Relaxed structures from a DFT study of a single Cu adatom on Mo(110)

They can include metastable forms and reference structures, such as a clean host or a free molecule. Learned potentials proposed many of the starting structures, and made any amorphous part.

A clean slab (Mo64), relaxed in r2SCAN+rVV10 with the first 32 atoms held:
64
Lattice="10.8887 0 0 -3.6296 10.266 0 0 0 22.2" pbc="T T F"
Mo 0 0 2
Mo 2.722 0 2
Mo 5.444 0 2
Mo 8.166 0 2
Mo -0.907 2.567 2
Mo 1.815 2.567 2
Mo 4.537 2.567 2
Mo 7.259 2.567 2
Mo -1.815 5.133 2
Mo 0.907 5.133 2
Mo 3.63 5.133 2
Mo 6.352 5.133 2
Mo -2.722 7.7 2
Mo 0 7.7 2
Mo 2.722 7.7 2
Mo 5.444 7.7 2
Mo 0.907 1.283 4.223
Mo 3.63 1.283 4.223
Mo 6.352 1.283 4.223
Mo 9.074 1.283 4.223
Mo 0 3.85 4.223
Mo 2.722 3.85 4.223
Mo 5.444 3.85 4.223
Mo 8.166 3.85 4.223
Mo -0.907 6.416 4.223
Mo 1.815 6.416 4.223
Mo 4.537 6.416 4.223
Mo 7.259 6.416 4.223
Mo -1.815 8.983 4.223
Mo 0.907 8.983 4.223
Mo 3.63 8.983 4.223
Mo 6.352 8.983 4.223
Mo 0 0 6.454
Mo 2.722 0 6.454
Mo 5.444 0 6.454
Mo 8.166 0 6.454
Mo -0.907 2.567 6.454
Mo 1.815 2.567 6.454
Mo 4.537 2.567 6.454
Mo 7.259 2.567 6.454
Mo -1.815 5.133 6.454
Mo 0.907 5.133 6.454
Mo 3.63 5.133 6.454
Mo 6.352 5.133 6.454
Mo -2.722 7.7 6.454
Mo 0 7.7 6.454
Mo 2.722 7.7 6.454
Mo 5.444 7.7 6.454
Mo 0.907 1.283 8.586
Mo 3.63 1.283 8.586
Mo 6.352 1.283 8.586
Mo 9.074 1.283 8.586
Mo 0 3.85 8.586
Mo 2.722 3.85 8.586
Mo 5.444 3.85 8.586
Mo 8.166 3.85 8.586
Mo -0.907 6.416 8.586
Mo 1.815 6.416 8.586
Mo 4.537 6.416 8.586
Mo 7.259 6.416 8.586
Mo -1.815 8.983 8.586
Mo 0.907 8.983 8.586
Mo 3.63 8.983 8.586
Mo 6.352 8.983 8.586

A clean slab (Mo64), relaxed in PBEsol with the first 32 atoms held:
64
Lattice="10.8412 0 0 -3.6138 10.2212 0 0 0 22.1032" pbc="T T F"
Mo 0 0 1.991
Mo 2.71 0 1.991
Mo 5.421 0 1.991
Mo 8.131 0 1.991
Mo -0.903 2.555 1.991
Mo 1.807 2.555 1.991
Mo 4.517 2.555 1.991
Mo 7.228 2.555 1.991
Mo -1.807 5.111 1.991
Mo 0.903 5.111 1.991
Mo 3.614 5.111 1.991
Mo 6.324 5.111 1.991
Mo -2.71 7.666 1.991
Mo 0 7.666 1.991
Mo 2.71 7.666 1.991
Mo 5.421 7.666 1.991
Mo 0.903 1.278 4.204
Mo 3.614 1.278 4.204
Mo 6.324 1.278 4.204
Mo 9.034 1.278 4.204
Mo 0 3.833 4.204
Mo 2.71 3.833 4.204
Mo 5.421 3.833 4.204
Mo 8.131 3.833 4.204
Mo -0.903 6.388 4.204
Mo 1.807 6.388 4.204
Mo 4.517 6.388 4.204
Mo 7.228 6.388 4.204
Mo -1.807 8.944 4.204
Mo 0.903 8.944 4.204
Mo 3.614 8.944 4.204
Mo 6.324 8.944 4.204
Mo 0 0 6.422
Mo 2.71 0 6.422
Mo 5.421 0 6.422
Mo 8.131 0 6.422
Mo -0.903 2.555 6.422
Mo 1.807 2.555 6.422
Mo 4.517 2.555 6.422
Mo 7.228 2.555 6.422
Mo -1.807 5.111 6.422
Mo 0.903 5.111 6.422
Mo 3.614 5.111 6.422
Mo 6.324 5.111 6.422
Mo -2.71 7.666 6.422
Mo 0 7.666 6.422
Mo 2.71 7.666 6.422
Mo 5.421 7.666 6.422
Mo 0.903 1.278 8.542
Mo 3.614 1.278 8.542
Mo 6.324 1.278 8.542
Mo 9.034 1.278 8.542
Mo 0 3.833 8.542
Mo 2.71 3.833 8.542
Mo 5.421 3.833 8.542
Mo 8.131 3.833 8.542
Mo -0.903 6.388 8.542
Mo 1.807 6.388 8.542
Mo 4.517 6.388 8.542
Mo 7.228 6.388 8.542
Mo -1.807 8.944 8.542
Mo 0.903 8.944 8.542
Mo 3.614 8.944 8.542
Mo 6.324 8.944 8.542

A clean slab (Mo64), relaxed in RPBE with the first 32 atoms held:
64
Lattice="10.9981 0 0 -3.666 10.3691 0 0 0 22.4231" pbc="T T F"
Mo 0 0 2.02
Mo 2.75 0 2.02
Mo 5.499 0 2.02
Mo 8.249 0 2.02
Mo -0.916 2.592 2.02
Mo 1.833 2.592 2.02
Mo 4.583 2.592 2.02
Mo 7.332 2.592 2.02
Mo -1.833 5.185 2.02
Mo 0.917 5.185 2.02
Mo 3.666 5.185 2.02
Mo 6.416 5.185 2.02
Mo -2.749 7.777 2.02
Mo 0 7.777 2.02
Mo 2.75 7.777 2.02
Mo 5.499 7.777 2.02
Mo 0.916 1.296 4.265
Mo 3.666 1.296 4.265
Mo 6.416 1.296 4.265
Mo 9.165 1.296 4.265
Mo 0 3.888 4.265
Mo 2.75 3.888 4.265
Mo 5.499 3.888 4.265
Mo 8.249 3.888 4.265
Mo -0.916 6.481 4.265
Mo 1.833 6.481 4.265
Mo 4.583 6.481 4.265
Mo 7.332 6.481 4.265
Mo -1.833 9.073 4.265
Mo 0.916 9.073 4.265
Mo 3.666 9.073 4.265
Mo 6.416 9.073 4.265
Mo 0 0 6.52
Mo 2.75 0 6.52
Mo 5.499 0 6.52
Mo 8.249 0 6.52
Mo -0.916 2.592 6.52
Mo 1.833 2.592 6.52
Mo 4.583 2.592 6.52
Mo 7.332 2.592 6.52
Mo -1.833 5.185 6.52
Mo 0.917 5.185 6.52
Mo 3.666 5.185 6.52
Mo 6.416 5.185 6.52
Mo -2.749 7.777 6.52
Mo 0 7.777 6.52
Mo 2.75 7.777 6.52
Mo 5.499 7.777 6.52
Mo 0.916 1.296 8.665
Mo 3.666 1.296 8.665
Mo 6.416 1.296 8.665
Mo 9.165 1.296 8.665
Mo 0 3.888 8.665
Mo 2.75 3.888 8.665
Mo 5.499 3.888 8.665
Mo 8.249 3.888 8.665
Mo -0.916 6.481 8.665
Mo 1.833 6.481 8.665
Mo 4.583 6.481 8.665
Mo 7.332 6.481 8.665
Mo -1.833 9.073 8.665
Mo 0.916 9.073 8.665
Mo 3.666 9.073 8.665
Mo 6.416 9.073 8.665
